Relaxed surfaces of CsB2Nb6O11 (P-3m1)

Miller indices refer to the conventional cell with roughly a = 5.9 Å, c = 9.6 Å. A slab's termination, or an adsorbate's site, needn't be the most stable one. Unless it was free, the lattice is the bulk crystal's, which may come from another functional.

A (0001) slab (4 B, 2 Cs, 12 Nb and 22 O atoms), relaxed in r2SCAN:
40
Lattice="5.9291 0 0 0 10.2696 0 0 0 26.0282" pbc="T T F"
Cs 0 0.01 8.514
O 0 2.025 10.678
B 0 3.422 10.693
O 1.203 4.114 10.71
O 4.726 4.114 10.71
O 2.965 7.175 10.709
B 2.965 8.56 10.692
O 1.758 9.259 10.677
O 4.171 9.259 10.677
O 2.965 1.679 10.782
O 0 6.881 10.771
Nb 2.965 3.525 11.819
Nb 1.572 5.942 11.816
Nb 4.358 5.942 11.816
Nb 1.394 0.801 11.889
Nb 4.535 0.801 11.889
Nb 0 8.66 11.886
O 1.482 2.567 13.014
O 4.447 2.567 13.014
O 0 5.16 13.001
O 1.482 7.702 13.014
O 4.447 7.702 13.014
O 2.965 10.245 13.027
Nb 1.571 4.334 14.139
Nb 4.359 4.334 14.139
Nb 2.965 6.744 14.142
Nb 0 1.61 14.21
Nb 1.393 9.463 14.212
Nb 4.536 9.463 14.212
O 0 3.456 15.246
O 1.761 1.021 15.318
O 4.168 1.021 15.318
B 2.965 1.713 15.336
O 2.965 3.11 15.35
B 0 6.844 15.336
O 0 8.229 15.319
O 2.965 8.524 15.257
O 1.206 6.145 15.352
O 4.723 6.145 15.352
Cs 2.965 5.125 17.514

A (0001) slab with OH added as an adsorbate (4 B, 2 Cs, 1 H, 12 Nb and 23 O atoms), relaxed in r2SCAN with the first 29 atoms held:
42
Lattice="5.9291 0 0 0 10.2696 0 0 0 26.0282" pbc="T T F"
Cs 0 0.01 7.264
O 0 2.025 9.428
B 0 3.422 9.443
B 2.965 8.56 9.442
O 1.758 9.259 9.427
O 4.171 9.259 9.427
O 2.965 1.679 9.532
O 1.203 4.114 9.46
O 4.726 4.114 9.46
O 0 6.881 9.521
O 2.965 7.175 9.459
Nb 1.394 0.801 10.639
Nb 4.535 0.801 10.639
Nb 2.965 3.525 10.569
Nb 1.572 5.942 10.566
Nb 4.358 5.942 10.566
Nb 0 8.66 10.636
O 1.482 2.567 11.764
O 4.447 2.567 11.764
O 0 5.16 11.751
O 1.482 7.702 11.764
O 4.447 7.702 11.764
O 2.965 10.245 11.777
Nb 1.571 4.334 12.889
Nb 4.359 4.334 12.889
Nb 2.965 6.744 12.892
Nb 0 1.61 12.96
Nb 1.393 9.463 12.962
Nb 4.536 9.463 12.962
O 2.965 3.131 14.04
O 0 3.446 13.957
O 1.251 6.107 14.001
O 4.678 6.107 14.001
O 0 8.269 14.002
O 2.965 8.518 14.035
O 1.763 1.033 14.058
O 4.166 1.033 14.058
B 2.965 1.733 14.076
B 0 6.836 14.451
O 0 6.886 15.942
H 5.929 7.826 16.14
Cs 2.964 6.219 16.481

A (0001) slab with OH added as an adsorbate (4 B, 2 Cs, 1 H, 12 Nb and 23 O atoms), relaxed in r2SCAN with the first 29 atoms held:
42
Lattice="5.9291 0 0 0 10.2696 0 0 0 26.0282" pbc="T T F"
Cs 0 0.01 7.264
O 0 2.025 9.428
B 0 3.422 9.443
B 2.965 8.56 9.442
O 1.758 9.259 9.427
O 4.171 9.259 9.427
O 2.965 1.679 9.532
O 1.203 4.114 9.46
O 4.726 4.114 9.46
O 0 6.881 9.521
O 2.965 7.175 9.459
Nb 1.394 0.801 10.639
Nb 4.535 0.801 10.639
Nb 2.965 3.525 10.569
Nb 1.572 5.942 10.566
Nb 4.358 5.942 10.566
Nb 0 8.66 10.636
O 1.482 2.567 11.764
O 4.447 2.567 11.764
O 0 5.16 11.751
O 1.482 7.702 11.764
O 4.447 7.702 11.764
O 2.965 10.245 11.777
Nb 1.571 4.334 12.889
Nb 4.359 4.334 12.889
Nb 2.965 6.744 12.892
Nb 0 1.61 12.96
Nb 1.393 9.463 12.962
Nb 4.536 9.463 12.962
O 1.712 1.007 14.034
O 4.217 1.007 14.034
O 2.965 3.173 14.01
O 0.001 3.457 13.995
O 1.207 6.137 14.013
O 4.722 6.137 14.014
O 2.965 8.533 13.995
B 0 6.832 14.052
O 0 8.223 14.052
B 2.965 1.752 14.472
O 2.964 1.762 15.962
H 2.949 0.83 16.205
Cs 5.926 2.557 16.565

A (0001) slab (4 B, 2 Cs, 12 Nb and 22 O atoms), relaxed in r2SCAN with the first 29 atoms held:
40
Lattice="5.9291 0 0 0 10.2696 0 0 0 26.0282" pbc="T T F"
Cs 0 0.01 7.264
O 0 2.025 9.428
B 0 3.422 9.443
B 2.965 8.56 9.442
O 1.758 9.259 9.427
O 4.171 9.259 9.427
O 2.965 1.679 9.532
O 1.203 4.114 9.46
O 4.726 4.114 9.46
O 0 6.881 9.521
O 2.965 7.175 9.459
Nb 1.394 0.801 10.639
Nb 4.535 0.801 10.639
Nb 2.965 3.525 10.569
Nb 1.572 5.942 10.566
Nb 4.358 5.942 10.566
Nb 0 8.66 10.636
O 1.482 2.567 11.764
O 4.447 2.567 11.764
O 0 5.16 11.751
O 1.482 7.702 11.764
O 4.447 7.702 11.764
O 2.965 10.245 11.777
Nb 1.571 4.334 12.889
Nb 4.359 4.334 12.889
Nb 2.965 6.744 12.892
Nb 0 1.61 12.96
Nb 1.393 9.463 12.962
Nb 4.536 9.463 12.962
O 2.965 3.116 14.032
O 0 3.45 13.957
O 1.761 1.024 14.072
O 4.168 1.024 14.073
B 2.965 1.727 14.074
O 1.211 6.148 14.095
O 4.718 6.148 14.096
B 0 6.836 14.088
O 0 8.226 14.125
O 2.965 8.534 14.07
Cs 2.964 7.191 16.392
